Relaxed crystal structures

UFe8Al4 (I4/mmm), relaxed in r2SCAN:
{"group": "I4/mmm", "cell": {"a": 8.633, "c": 4.843}, "sites": [["U", "2a", 0, 0, 0], ["Fe", "8f", 0.25, 0.25, 0.25], ["Fe", "8j", 0.2798, 0.5, 0], ["Al", "8i", 0.3492, 0, 0]]}

Fe2AlSi3 (P4/nmm), relaxed in r2SCAN:
{"group": "P4/nmm", "origin": 2, "cell": {"a": 5.414, "c": 5.236}, "sites": [["Fe", "4d", 0, 0, 0], ["Al", "2c", 0.25, 0.25, 0.2869], ["Si", "2c", 0.25, 0.25, 0.7487], ["Si", "4f", 0.75, 0.25, 0.2657]]}

Fe3GaAlB3 (Cmcm), relaxed in r2SCAN:
{"group": "Cmcm", "cell": {"a": 2.837, "b": 38.282, "c": 2.884}, "sites": [["B", "4c", 0, 0.0127, 0.25], ["Fe", "4c", 0, 0.4705, 0.25], ["Al", "4c", 0, 0.0717, 0.25], ["Fe", "4c", 0, 0.3862, 0.25], ["B", "4c", 0, 0.1307, 0.25], ["B", "4c", 0, 0.8442, 0.25], ["Fe", "4c", 0, 0.6727, 0.25], ["Ga", "4c", 0, 0.7816, 0.25]]}

Fe3GaAlB3 (Pmma), relaxed in r2SCAN:
{"group": "Pmma", "cell": {"a": 2.88, "b": 2.848, "c": 18.953}, "sites": [["Fe", "2e", 0.25, 0, 0.0594], ["Fe", "2e", 0.25, 0, 0.2295], ["Fe", "2e", 0.25, 0, 0.6518], ["Ga", "2f", 0.25, 0.5, 0.439], ["Al", "2f", 0.25, 0.5, 0.8551], ["B", "2f", 0.25, 0.5, 0.3145], ["B", "2f", 0.25, 0.5, 0.7362], ["B", "2f", 0.25, 0.5, 0.9743]]}

Fe3ZnAlB3 (Cmcm), relaxed in r2SCAN:
{"group": "Cmcm", "cell": {"a": 2.854, "b": 36.334, "c": 2.887}, "sites": [["B", "4c", 0, 0.0134, 0.25], ["Fe", "4c", 0, 0.4691, 0.25], ["Al", "4c", 0, 0.0755, 0.25], ["Fe", "4c", 0, 0.3805, 0.25], ["B", "4c", 0, 0.1375, 0.25], ["B", "4c", 0, 0.8356, 0.25], ["Fe", "4c", 0, 0.6809, 0.25], ["Zn", "4c", 0, 0.7731, 0.25]]}

Fe3CdAlB3 (Cmcm), relaxed in r2SCAN:
{"group": "Cmcm", "cell": {"a": 2.863, "b": 38.935, "c": 2.902}, "sites": [["B", "4c", 0, 0.0124, 0.25], ["Fe", "4c", 0, 0.4712, 0.25], ["Al", "4c", 0, 0.0703, 0.25], ["Fe", "4c", 0, 0.3888, 0.25], ["B", "4c", 0, 0.1281, 0.25], ["B", "4c", 0, 0.8471, 0.25], ["Fe", "4c", 0, 0.6679, 0.25], ["Cd", "4c", 0, 0.7807, 0.25]]}

Fe8Hg2Al3B8 (Immm), relaxed in r2SCAN:
{"group": "Immm", "cell": {"a": 2.904, "b": 2.858, "c": 50.711}, "sites": [["Al", "2a", 0, 0, 0], ["Fe", "4i", 0, 0, 0.4683], ["B", "4i", 0, 0, 0.0444], ["B", "4j", 0.5, 0, 0.0634], ["Fe", "4j", 0.5, 0, 0.424], ["Al", "4j", 0.5, 0, 0.1079], ["Fe", "4j", 0.5, 0, 0.3608], ["B", "4j", 0.5, 0, 0.1523], ["B", "4i", 0, 0, 0.1711], ["Fe", "4i", 0, 0, 0.317], ["Hg", "4i", 0, 0, 0.2242]]}

Fe3CdAlB3 (Pmmn), relaxed in r2SCAN:
{"group": "Pmmn", "origin": 2, "cell": {"a": 2.872, "b": 2.91, "c": 39.042}, "sites": [["Fe", "2a", 0.25, 0.25, 0.0202], ["B", "2a", 0.25, 0.25, 0.9635], ["B", "2b", 0.25, 0.75, 0.9383], ["Fe", "2b", 0.25, 0.75, 0.0776], ["Al", "2b", 0.25, 0.75, 0.8809], ["Fe", "2b", 0.25, 0.75, 0.16], ["B", "2b", 0.25, 0.75, 0.8234], ["B", "2a", 0.25, 0.25, 0.7988], ["Fe", "2a", 0.25, 0.25, 0.2174], ["Al", "2a", 0.25, 0.25, 0.7411], ["Fe", "2a", 0.25, 0.25, 0.2996], ["B", "2a", 0.25, 0.25, 0.6836], ["B", "2b", 0.25, 0.75, 0.6589], ["Fe", "2b", 0.25, 0.75, 0.356], ["Cd", "2b", 0.25, 0.75, 0.5928], ["Cd", "2b", 0.25, 0.75, 0.469]]}

Fe3CdAlB3 (Cmcm), relaxed in r2SCAN:
{"group": "Cmcm", "cell": {"a": 2.876, "b": 40.493, "c": 2.916}, "sites": [["B", "4c", 0, 0.0125, 0.25], ["Fe", "4c", 0, 0.4724, 0.25], ["Fe", "4c", 0, 0.0666, 0.25], ["B", "4c", 0, 0.4179, 0.25], ["B", "4c", 0, 0.6062, 0.25], ["Fe", "4c", 0, 0.878, 0.25], ["Al", "4c", 0, 0.6625, 0.25], ["Cd", "4c", 0, 0.781, 0.25]]}
